Relaxed structures from a DFT study of a vacancy of In next to a vacancy of O in InGaZnO4 (P2/m)

They can include metastable forms and reference structures, such as a clean host or a free molecule. Learned potentials proposed many of the starting structures, and made any amorphous part.

A periodic cell (Ga24In23O95Zn24, charge -1), relaxed in r2SCAN:
166
Lattice="-9.5138 3.2959 -8.5977 -2.0024 -9.8877 8.5977 -7.7605 6.5918 8.5977" pbc="T T T"
O -11.443 4.91 -5.455
O -8.632 3.287 -5.324
In -7.646 1.656 -4.292
In -10.522 3.315 -4.278
In -10.513 -0.005 -4.206
O -6.666 -0.002 -3.297
O -12.417 3.314 -3.304
O -9.555 -1.669 -3.159
O -9.566 1.659 -3.157
Zn -12.478 0.004 -1.271
Zn -6.688 -0.008 -1.303
Zn -12.461 3.317 -1.343
Zn -6.713 3.297 -1.286
Zn -12.456 6.594 -1.307
Ga -15.308 8.259 -1.259
Ga -9.552 -1.67 -1.218
Ga -3.808 1.639 -1.239
Ga -9.571 1.65 -1.214
Ga -9.572 4.952 -1.234
O -4.694 -0.043 -1.093
O -10.478 -3.311 -1.025
O -10.479 -0.017 -1.046
O -10.492 3.301 -1.046
O -7.701 -1.67 -0.947
O -7.725 1.633 -0.938
O -13.484 1.683 -0.923
O -13.454 4.943 -0.847
O -3.721 -1.673 0.843
O -9.538 -4.942 0.943
O -9.532 -1.667 0.9
O -9.584 1.642 0.895
O -3.805 1.616 0.851
O -9.584 4.943 0.908
O -15.319 4.952 0.94
O -15.321 8.228 0.926
O -12.561 -3.312 1.008
O -6.754 -3.297 1.011
O -1.071 -0.054 0.99
O -12.571 -0.012 0.985
O -6.771 -0.008 0.974
O -6.822 3.296 0.993
O -12.523 3.287 1.102
O -12.555 6.599 1.064
Ga -7.693 -4.937 1.227
Ga -13.489 -1.667 1.231
Ga -7.682 -1.649 1.23
Zn -10.589 -0.032 1.243
Ga -13.466 1.647 1.223
Ga -13.459 4.944 1.217
Zn -10.582 -6.591 1.281
Zn -10.58 -3.307 1.296
Zn -4.786 -3.29 1.3
Zn -4.797 -0.029 1.275
Ga -7.714 1.644 1.252
Zn -10.562 3.297 1.296
Ga -1.947 -1.652 1.367
Zn -16.29 6.59 1.359
O -7.844 1.506 3.116
O -7.848 5.064 3.142
O -7.704 -4.929 3.171
O -13.466 -1.655 3.15
O -7.704 -1.652 3.16
O -1.952 -1.673 3.235
O -10.674 -0.099 3.218
O -4.847 -0.042 3.235
O -13.452 1.638 3.163
O -4.634 3.284 3.194
O -13.466 4.939 3.168
O -10.662 6.692 3.23
O -13.491 8.268 3.165
O -10.628 -3.314 3.274
O -4.836 -3.287 3.279
O -16.378 3.295 3.276
O -16.398 6.587 3.317
O -10.487 3.295 3.357
In -9.659 1.509 4.132
In -9.661 5.08 4.163
In -6.764 -6.575 4.3
In -9.646 -4.949 4.29
In -3.893 -4.923 4.347
In -12.549 -3.305 4.27
In -6.759 -3.275 4.294
In -15.48 -1.704 4.304
In -9.636 -1.683 4.282
In -3.912 -1.624 4.342
In -12.55 -0.041 4.281
In -6.751 0.093 4.276
In -15.411 1.618 4.282
In -3.951 1.682 4.287
In -12.506 3.284 4.267
In -15.393 4.927 4.298
In -12.542 6.621 4.269
O -8.673 -6.587 5.309
O -2.898 -6.579 5.315
O -14.391 -3.308 5.343
O -8.667 -3.305 5.307
O -2.921 -3.276 5.345
O -14.421 -0.017 5.291
O -8.689 -0.007 5.286
O -11.526 1.63 5.345
O -14.41 3.271 5.288
O -11.552 4.95 5.328
O -5.809 -8.227 5.407
O -11.571 -4.933 5.423
O -5.823 -4.929 5.427
O -11.564 -1.661 5.414
O -5.834 -1.649 5.425
O -17.331 1.643 5.422
O -5.677 1.428 5.502
Zn -2.942 -6.604 7.299
Zn -8.711 -3.299 7.298
Ga -11.561 -1.631 7.347
Zn -14.457 -0.007 7.259
Zn -8.7 0.001 7.264
Ga -17.328 1.633 7.35
Ga -5.792 1.622 7.331
Ga -11.527 1.657 7.297
Zn -14.445 3.278 7.271
Ga -11.522 4.922 7.285
Zn -8.701 6.579 7.266
Ga -5.824 -4.948 7.381
Ga -5.827 -1.639 7.36
O -9.667 4.872 7.388
O -6.735 -6.604 7.535
O -12.464 0.032 7.531
O -9.676 1.691 7.499
O -12.455 3.289 7.492
Zn -8.628 3.289 7.541
O -6.715 3.288 7.517
O -3.965 -4.958 7.641
O -12.474 -3.276 7.588
O -6.733 -3.287 7.556
O -18.265 0.016 7.638
O -6.755 -0.012 7.636
O -3.954 -8.257 7.653
O -9.736 -4.939 7.657
O -15.454 -1.644 7.737
O -9.717 -1.633 7.664
O -15.478 1.639 7.671
O -5.808 -4.944 9.458
O -5.795 -1.655 9.529
O -11.553 -1.609 9.506
O -11.504 1.668 9.475
O -8.806 -3.294 9.594
O -14.532 0.017 9.64
O -8.822 0.035 9.619
O -8.803 3.299 9.63
Ga -3.971 -8.258 9.817
Zn -12.58 -3.264 9.842
Ga -15.463 -1.635 9.81
Ga -9.708 -1.645 9.83
Zn -6.846 -6.607 9.921
Ga -9.728 -4.949 9.873
Zn -6.827 -3.306 9.888
Zn -12.564 0.034 9.894
Zn -6.823 -0.003 9.884
Ga -9.71 1.644 9.935
O -6.862 -3.289 11.849
O -9.705 -1.634 11.761
O -9.709 1.668 11.824
O -12.611 0.047 11.879
In -8.755 -3.395 12.884
In -11.632 -1.607 12.876
In -8.753 -0.03 12.912
O -10.685 -3.271 13.885
O -7.695 -4.746 14.107

A periodic cell (Ga24In23O95Zn24, net moment 1 μB), relaxed in HSEsol:
166
Lattice="-9.4319 3.2695 -8.5301 -1.9852 -9.8084 8.5301 -7.6937 6.5389 8.5301" pbc="T T T"
O -11.4 4.89 -5.376
O -8.556 3.262 -5.276
In -7.576 1.64 -4.261
In -10.423 3.271 -4.253
In -10.421 -0.007 -4.186
O -6.599 0.003 -3.272
O -12.284 3.235 -3.249
O -9.472 -1.653 -3.137
O -9.478 1.637 -3.137
Zn -12.371 -0.008 -1.27
Zn -6.629 -0.006 -1.291
Ga -3.773 1.625 -1.256
Zn -12.344 3.266 -1.291
Zn -6.68 3.27 -1.311
Zn -12.355 6.542 -1.289
Ga -15.18 8.19 -1.257
Ga -9.472 -1.657 -1.211
Ga -9.489 1.63 -1.208
Ga -9.494 4.912 -1.228
O -4.649 -0.026 -1.078
O -10.397 -3.283 -1.022
O -10.395 -0.018 -1.032
O -10.39 3.271 -1.03
O -7.636 -1.649 -0.934
O -13.368 1.646 -0.902
O -7.657 1.623 -0.92
O -13.336 4.897 -0.867
O -9.465 -4.905 0.927
O -9.452 -1.658 0.893
O -3.714 -1.648 0.858
O -9.506 1.623 0.897
O -3.783 1.625 0.887
O -15.182 4.916 0.921
O -9.508 4.914 0.9
O -15.19 8.164 0.906
O -12.46 -3.282 1.034
O -6.697 -3.268 1.007
O -12.473 -0.022 1.008
O -6.71 -0.006 0.978
O -1.058 -0.026 1.022
O -6.776 3.271 1.008
O -12.453 6.547 1.033
O -12.419 3.26 1.077
Ga -7.631 -4.892 1.21
Ga -13.38 -1.654 1.23
Ga -7.617 -1.636 1.221
Zn -10.502 -0.039 1.231
Ga -13.354 1.63 1.219
Ga -7.656 1.623 1.243
Ga -13.343 4.904 1.21
Zn -10.49 -6.54 1.274
Zn -10.488 -3.281 1.29
Zn -4.747 -3.266 1.291
Ga -1.934 -1.632 1.322
Zn -4.76 -0.023 1.286
Zn -10.469 3.27 1.288
Zn -16.146 6.539 1.354
O -7.642 -4.889 3.141
O -7.637 -1.639 3.141
O -7.764 1.499 3.1
O -13.332 1.635 3.146
O -4.638 3.262 3.132
O -13.336 4.901 3.148
O -7.767 5.032 3.111
O -13.373 8.197 3.135
O -13.405 -1.654 3.156
O -1.934 -1.66 3.196
O -10.583 -0.107 3.196
O -4.789 -0.024 3.24
O -10.576 6.648 3.2
O -10.543 -3.288 3.257
O -4.799 -3.269 3.259
O -16.234 3.279 3.257
O -10.393 3.27 3.333
O -16.247 6.535 3.296
In -9.574 1.492 4.085
In -9.576 5.048 4.092
In -6.705 -6.523 4.236
In -9.562 -4.909 4.25
In -12.431 -0.026 4.246
In -6.695 0.082 4.246
In -15.271 1.634 4.25
In -12.387 3.267 4.249
In -12.429 6.568 4.241
In -3.855 -4.892 4.298
In -12.434 -3.278 4.251
In -6.702 -3.251 4.255
In -9.551 -1.672 4.252
In -3.87 -1.636 4.298
In -3.871 1.592 4.34
In -15.255 4.895 4.27
In -15.301 -1.606 4.358
O -8.615 -0.006 5.235
O -14.277 3.261 5.246
O -8.591 -6.534 5.251
O -2.878 -6.531 5.269
O -14.315 -3.278 5.269
O -8.591 -3.285 5.259
O -2.892 -3.267 5.294
O -14.271 0.034 5.276
O -11.414 1.622 5.297
O -11.42 4.918 5.297
O -5.758 -8.15 5.354
O -11.481 -4.899 5.372
O -5.773 -4.9 5.372
O -11.476 -1.646 5.363
O -5.776 -1.637 5.377
O -5.637 1.462 5.428
O -17.178 1.628 5.373
Zn -2.922 -6.549 7.237
Zn -8.632 -3.271 7.237
Zn -14.32 0.016 7.239
Zn -8.622 0.005 7.202
Ga -11.421 1.65 7.239
Zn -14.317 3.263 7.217
Ga -11.423 4.894 7.242
Zn -8.627 6.54 7.202
Ga -5.774 -4.903 7.294
Ga -11.459 -1.616 7.288
Ga -5.773 -1.628 7.3
Ga -17.182 1.624 7.293
Ga -5.742 1.617 7.267
O -9.586 1.683 7.444
O -12.341 3.27 7.428
O -6.658 3.265 7.444
O -9.586 4.86 7.446
O -6.685 -6.549 7.492
O -6.666 -3.268 7.499
O -12.375 -3.25 7.5
O -12.344 0.036 7.473
O -6.684 -0.006 7.55
Zn -8.556 3.271 7.505
O -3.931 -8.184 7.613
O -9.653 -4.899 7.604
O -3.944 -4.923 7.606
O -15.323 -1.623 7.648
O -9.629 -1.62 7.595
O -18.107 0.01 7.553
O -15.348 1.642 7.616
O -5.774 -4.92 9.424
O -11.449 -1.601 9.419
O -11.402 1.659 9.399
O -8.721 -3.261 9.518
O -5.753 -1.637 9.456
O -8.739 0.033 9.538
O -14.408 0.017 9.553
O -8.718 3.27 9.57
Zn -6.819 -6.552 9.679
Ga -15.333 -1.62 9.729
Ga -9.619 -1.628 9.749
Ga -3.94 -8.185 9.753
Ga -9.65 -4.894 9.782
Zn -6.766 -3.272 9.826
Zn -12.479 -3.23 9.76
Zn -12.448 0.034 9.808
Zn -6.762 0.005 9.809
Ga -9.621 1.63 9.854
O -9.617 -1.62 11.671
O -9.622 1.647 11.731
O -6.782 -3.268 11.78
O -12.499 0.042 11.778
In -8.681 -3.354 12.781
In -11.529 -1.594 12.767
In -8.676 -0.025 12.815
O -10.602 -3.255 13.769
O -7.638 -4.743 13.965

A periodic cell (Ga24In23O95Zn24, charge -1), relaxed in HSEsol:
166
Lattice="-9.4319 3.2695 -8.5301 -1.9852 -9.8084 8.5301 -7.6937 6.5389 8.5301" pbc="T T T"
O -11.343 4.874 -5.406
O -8.554 3.26 -5.276
In -7.58 1.643 -4.255
In -10.432 3.286 -4.254
In -10.425 -0.003 -4.183
O -6.608 -0.003 -3.274
O -12.307 3.284 -3.287
O -9.475 -1.653 -3.141
O -9.487 1.645 -3.139
Zn -12.371 0.006 -1.268
Zn -6.632 -0.01 -1.293
Zn -12.356 3.29 -1.34
Zn -6.655 3.27 -1.278
Zn -12.349 6.542 -1.297
Ga -9.471 -1.657 -1.213
Ga -9.491 1.636 -1.21
Ga -3.774 1.626 -1.231
Ga -9.491 4.911 -1.228
Ga -15.175 8.193 -1.249
O -4.654 -0.04 -1.092
O -10.388 -3.285 -1.023
O -10.389 -0.017 -1.04
O -10.402 3.274 -1.038
O -7.636 -1.658 -0.94
O -7.66 1.62 -0.931
O -13.366 1.67 -0.915
O -13.336 4.902 -0.839
O -3.705 -1.659 0.843
O -3.773 1.603 0.841
O -9.459 -4.902 0.933
O -9.453 -1.655 0.89
O -9.503 1.627 0.888
O -15.187 4.913 0.933
O -9.503 4.904 0.903
O -15.192 8.162 0.918
O -12.454 -3.283 1.002
O -6.699 -3.271 1.006
O -12.466 -0.011 0.981
O -6.715 -0.01 0.966
O -1.059 -0.044 0.994
O -6.762 3.267 0.988
O -12.417 3.261 1.099
O -12.449 6.546 1.059
Ga -7.628 -4.898 1.22
Ga -13.373 -1.652 1.224
Ga -7.618 -1.637 1.223
Zn -10.499 -0.033 1.231
Ga -13.349 1.634 1.216
Ga -7.648 1.629 1.24
Ga -13.343 4.904 1.212
Zn -10.491 -6.538 1.275
Zn -10.489 -3.28 1.29
Zn -4.748 -3.266 1.296
Ga -1.934 -1.636 1.334
Zn -4.759 -0.025 1.27
Zn -10.472 3.269 1.286
Zn -16.148 6.537 1.356
O -13.348 -1.642 3.13
O -7.639 -1.642 3.14
O -7.78 1.484 3.091
O -13.333 1.627 3.144
O -7.78 5.034 3.111
O -13.376 8.2 3.146
O -7.64 -4.889 3.151
O -1.936 -1.66 3.199
O -10.585 -0.107 3.194
O -4.807 -0.04 3.215
O -4.576 3.258 3.171
O -13.345 4.899 3.152
O -10.576 6.647 3.204
O -10.537 -3.29 3.255
O -4.797 -3.263 3.261
O -16.235 3.27 3.257
O -10.394 3.266 3.336
O -16.253 6.534 3.299
In -9.581 1.487 4.086
In -9.581 5.047 4.101
In -12.442 -3.279 4.238
In -12.442 -0.041 4.248
In -6.693 0.089 4.243
In -15.277 1.606 4.248
In -12.395 3.257 4.239
In -12.433 6.568 4.242
In -6.706 -6.523 4.265
In -9.563 -4.911 4.258
In -3.859 -4.884 4.314
In -6.702 -3.25 4.263
In -15.345 -1.688 4.27
In -9.554 -1.672 4.25
In -3.877 -1.611 4.3
In -3.915 1.667 4.256
In -15.259 4.887 4.267
O -14.296 -0.015 5.244
O -8.618 -0.006 5.237
O -14.285 3.245 5.242
O -8.598 -6.535 5.263
O -2.873 -6.526 5.268
O -14.266 -3.28 5.299
O -8.593 -3.281 5.261
O -2.895 -3.248 5.293
O -11.421 1.615 5.298
O -11.434 4.909 5.286
O -5.759 -8.161 5.36
O -11.471 -4.897 5.376
O -5.772 -4.891 5.379
O -11.464 -1.648 5.368
O -5.781 -1.637 5.377
O -17.182 1.632 5.375
O -5.623 1.407 5.458
Zn -2.917 -6.549 7.24
Zn -8.635 -3.271 7.24
Zn -14.334 -0.007 7.198
Zn -8.625 0.001 7.201
Ga -11.429 1.642 7.238
Zn -14.322 3.25 7.213
Ga -11.425 4.885 7.231
Zn -8.626 6.53 7.204
Ga -5.773 -4.907 7.32
Ga -11.462 -1.618 7.288
Ga -5.775 -1.624 7.299
Ga -17.179 1.62 7.29
Ga -5.741 1.609 7.274
O -12.347 3.262 7.425
O -9.586 4.841 7.392
O -6.676 -6.55 7.471
O -12.366 -3.251 7.526
O -6.672 -3.259 7.49
O -12.357 0.03 7.467
O -9.593 1.676 7.452
Zn -8.554 3.262 7.5
O -6.655 3.262 7.45
O -3.918 -8.189 7.592
O -9.653 -4.9 7.602
O -3.929 -4.916 7.581
O -9.632 -1.618 7.603
O -18.108 0.015 7.574
O -6.696 -0.011 7.573
O -15.344 1.625 7.612
O -15.32 -1.63 7.679
O -5.759 -4.903 9.381
O -11.453 -1.595 9.428
O -11.41 1.654 9.4
O -8.728 -3.265 9.517
O -5.745 -1.64 9.453
O -14.409 0.016 9.571
O -8.745 0.031 9.55
O -8.724 3.268 9.565
Ga -3.937 -8.188 9.744
Ga -15.331 -1.622 9.738
Zn -6.785 -6.553 9.844
Ga -9.642 -4.908 9.786
Zn -6.766 -3.278 9.813
Zn -12.473 -3.235 9.761
Ga -9.624 -1.632 9.755
Zn -12.457 0.032 9.822
Zn -6.763 -0.003 9.809
Ga -9.628 1.628 9.855
O -9.623 -1.622 11.675
O -9.627 1.652 11.732
O -6.802 -3.26 11.76
O -12.502 0.045 11.793
In -8.68 -3.366 12.783
In -11.532 -1.594 12.779
In -8.677 -0.028 12.81
O -10.6 -3.256 13.769
O -7.623 -4.698 13.994
